Relaxed structures: P-6m2 MoP(0001) on R-3m Ge4As2Te7(0001)

7 cells of MoP(0001) on 4 of Ge4As2Te7(0001), with [1-540] along [1-210]; the film is strained by −3.0% and −3.0% in the plane and +1.9% along its normal. The learned potential PET-MAD placed the film on the substrate, for up to three pairs of terminations. DFT then relaxed up to 6 Å on each side of the interface, with the rest of the substrate held and the rest of the film rigid, and the same atoms of each slab alone.

The interface (8 As, 16 Ge, 28 Mo, 28 P and 28 Te atoms), relaxed in r2SCAN+rVV10:
108
Lattice="8.2846 0 0 -4.1423 7.1746 0 0 0 48" pbc="T T F"
Te 0.001 0.001 6.857
Te 4.144 0.001 6.857
Te -2.07 3.588 6.857
Te 2.073 3.588 6.857
As 0.001 2.392 8.394
As 4.143 2.392 8.394
As -2.07 5.979 8.394
As 2.072 5.979 8.394
Te 2.075 1.198 10.229
Te 6.218 1.198 10.229
Te 0.004 4.785 10.229
Te 4.147 4.785 10.229
Ge 0 0 11.894
Ge 4.142 0 11.894
Ge -2.071 3.587 11.894
Ge 2.071 3.587 11.894
Te 0 2.392 13.69
Te 4.142 2.392 13.69
Te -2.071 5.979 13.69
Te 2.071 5.979 13.69
Ge 2.071 1.196 15.403
Ge 6.213 1.196 15.403
Ge 0 4.783 15.403
Ge 4.142 4.783 15.403
Te 0 0 17.163
Te 4.142 0 17.163
Te -2.071 3.587 17.163
Te 2.071 3.587 17.163
Ge 0 2.392 18.924
Ge 4.142 2.392 18.924
Ge -2.071 5.979 18.924
Ge 2.071 5.979 18.924
Te 2.071 1.196 20.637
Te 6.213 1.196 20.637
Te 0 4.783 20.637
Te 4.142 4.783 20.637
Ge 0 0 22.432
Ge 4.142 0 22.432
Ge -2.071 3.587 22.432
Ge 2.071 3.587 22.432
Te 4.205 2.33 23.975
Te 0.01 2.374 23.958
Te -2.077 5.83 24.176
Te 2.099 5.892 24.237
As 4.125 5.129 25.662
As 5.261 0.811 25.858
As 2.872 0.396 26.176
Te 3.723 2.541 28.163
Te -1.593 3.56 28.16
Te 1.461 4.781 28.171
Te 7.947 0.238 28.26
As -1.145 6.744 28.493
Mo 2.025 3.06 30.246
Mo -0.411 5.013 30.163
Mo 4.194 0.907 30.271
Mo -1.019 1.952 30.265
Mo 4.979 3.845 30.267
Mo 2.531 6.047 30.264
Mo -2.77 7.009 30.301
P 2.514 1.251 31.808
P 5.512 2.226 31.813
P 0.192 3.276 31.806
P 3.163 4.342 31.787
P -2.205 5.307 31.819
P 0.771 6.378 31.814
P 7.867 0.224 31.874
Mo -0.42 4.989 33.445
Mo 4.303 0.892 33.465
Mo -1.011 1.928 33.471
Mo 1.957 2.951 33.455
Mo 4.903 3.952 33.464
Mo 2.532 6.015 33.47
Mo -2.782 7.029 33.474
P 7.864 0.206 35.082
P 2.532 1.235 35.077
P 5.496 2.249 35.085
P 0.18 3.283 35.072
P 3.138 4.305 35.075
P -2.193 5.321 35.076
P 0.76 6.357 35.07
Mo 4.316 0.89 36.695
Mo -1.01 1.915 36.695
Mo 1.949 2.94 36.695
Mo 4.908 3.965 36.695
Mo -0.418 4.99 36.695
Mo 2.541 6.015 36.695
Mo -2.785 7.04 36.695
P 7.867 0.206 38.328
P 2.541 1.231 38.328
P 5.5 2.256 38.328
P 0.174 3.281 38.328
P 3.133 4.306 38.328
P -2.193 5.331 38.328
P 0.766 6.356 38.328
Mo 4.319 0.887 39.929
Mo -1.007 1.912 39.929
Mo 1.952 2.937 39.929
Mo 4.91 3.962 39.929
Mo -0.415 4.987 39.929
Mo 2.543 6.012 39.929
Mo -2.782 7.037 39.929
P 7.868 0.203 41.575
P 2.542 1.228 41.575
P 5.501 2.253 41.575
P 0.175 3.278 41.575
P 3.134 4.303 41.575
P -2.192 5.328 41.575
P 0.766 6.353 41.575

The strained slab of P-6m2 MoP(0001) alone (28 Mo and 28 P atoms), relaxed in r2SCAN+rVV10:
56
Lattice="8.2846 0 0 -4.1423 7.1746 0 0 0 25.6" pbc="T T F"
Mo 4.426 0.495 7.173
Mo 7.385 1.52 7.174
Mo 2.059 2.545 7.173
Mo 5.018 3.57 7.173
Mo -0.308 4.595 7.173
Mo 2.651 5.62 7.174
Mo -2.675 6.645 7.173
P 2.648 0.836 8.616
P 5.607 1.861 8.616
P 0.281 2.886 8.616
P 3.24 3.91 8.616
P -2.086 4.936 8.616
P 0.872 5.96 8.616
P 3.832 6.986 8.616
Mo 4.42 0.492 10.313
Mo 7.379 1.517 10.313
Mo 2.053 2.542 10.313
Mo 5.012 3.567 10.313
Mo -0.314 4.592 10.313
Mo 2.645 5.617 10.312
Mo -2.681 6.642 10.313
P 2.648 0.833 11.913
P 5.607 1.857 11.913
P 0.281 2.882 11.913
P 3.24 3.907 11.913
P -2.086 4.932 11.913
P 0.873 5.957 11.913
P 3.832 6.982 11.913
Mo 4.426 0.496 13.549
Mo 7.385 1.521 13.549
Mo 2.059 2.546 13.549
Mo 5.018 3.571 13.549
Mo -0.308 4.596 13.549
Mo 2.651 5.621 13.549
Mo -2.675 6.646 13.549
P 2.651 0.837 15.182
P 5.61 1.862 15.182
P 0.284 2.887 15.182
P 3.243 3.912 15.182
P -2.083 4.937 15.182
P 0.876 5.962 15.182
P 3.835 6.987 15.182
Mo 4.429 0.493 16.783
Mo 7.388 1.518 16.783
Mo 2.062 2.543 16.783
Mo 5.021 3.568 16.783
Mo -0.305 4.593 16.783
Mo 2.654 5.618 16.783
Mo -2.672 6.643 16.783
P 2.652 0.834 18.429
P 5.611 1.859 18.429
P 0.285 2.884 18.429
P 3.244 3.909 18.429
P -2.082 4.934 18.429
P 0.877 5.959 18.429
P 3.836 6.984 18.429
